Relaxed surfaces of LaPrNiN2 (Pnma)

Miller indices refer to the conventional cell with roughly a = 7.5 Å, b = 3.7 Å, c = 12.2 Å. A slab's termination, or an adsorbate's site, needn't be the most stable one. Unless it was free, the lattice is the bulk crystal's, which may come from another functional.

A (210) slab (16 La, 32 N, 16 Ni and 16 Pr atoms), relaxed in r2SCAN:
80
Lattice="10.5448 0 0 0 12.0566 0 0 0 23.5739" pbc="T T F"
N 7.923 1.134 7.947
Pr 0 1.182 7.934
La 5.272 1.184 7.871
La -0.001 4.845 7.871
Pr 5.272 4.846 7.934
N 2.651 4.895 7.947
La 2.651 7.218 7.87
Pr 7.892 7.204 7.932
N 10.532 7.165 7.939
Pr 2.619 10.881 7.932
N 5.26 10.92 7.939
La 7.924 10.867 7.87
N 2.622 1.165 7.953
Ni 2.636 3.027 7.973
Ni 7.909 3.001 7.973
N 7.894 4.864 7.953
N 5.279 7.189 7.957
Ni 5.269 9.048 7.972
Ni 10.542 9.037 7.972
N 0.007 10.896 7.957
N 5.288 1.137 10.403
N 10.532 1.152 10.396
Ni 0.002 3.022 10.401
Ni 5.274 3.006 10.401
N 0.016 4.891 10.403
N 5.259 4.876 10.396
N 2.649 7.18 10.404
N 7.894 7.167 10.393
Ni 2.636 9.043 10.4
Ni 7.908 9.042 10.4
N 2.622 10.918 10.393
N 7.921 10.905 10.404
Pr 7.905 1.247 10.486
La 2.642 1.284 10.498
La 7.914 4.744 10.498
Pr 2.633 4.781 10.486
La 0.008 7.308 10.488
Pr 5.265 7.28 10.495
La 5.28 10.777 10.488
Pr 10.537 10.805 10.495
Pr 5.285 1.252 13.079
La 10.542 1.279 13.086
La 5.27 4.749 13.086
Pr 0.013 4.776 13.079
Pr 2.645 7.276 13.088
La 7.908 7.312 13.075
La 2.636 10.773 13.075
Pr 7.917 10.809 13.088
N 2.655 1.138 13.181
N 7.901 1.152 13.17
Ni 2.642 3.014 13.174
Ni 7.914 3.014 13.174
N 2.629 4.876 13.17
N 7.928 4.89 13.181
N 0.018 7.181 13.177
N 5.262 7.166 13.171
Ni 5.276 9.034 13.173
Ni 0.004 9.051 13.173
N 5.291 10.904 13.177
N 10.534 10.919 13.171
N 0.018 1.137 15.634
Pr 2.658 1.176 15.642
N 5.271 1.161 15.617
Ni 0.008 3.009 15.602
Ni 5.28 3.019 15.602
N 5.29 4.892 15.634
Pr 7.931 4.852 15.642
N 10.543 4.867 15.617
Pr 0.005 7.21 15.64
N 2.627 7.162 15.627
N 7.928 7.193 15.621
Ni 2.641 9.03 15.601
Ni 7.914 9.055 15.601
N 2.656 10.892 15.621
Pr 5.278 10.875 15.64
N 7.899 10.923 15.627
La 7.899 1.19 15.704
La 2.626 4.839 15.704
La 5.278 7.212 15.703
La 0.006 10.873 15.703
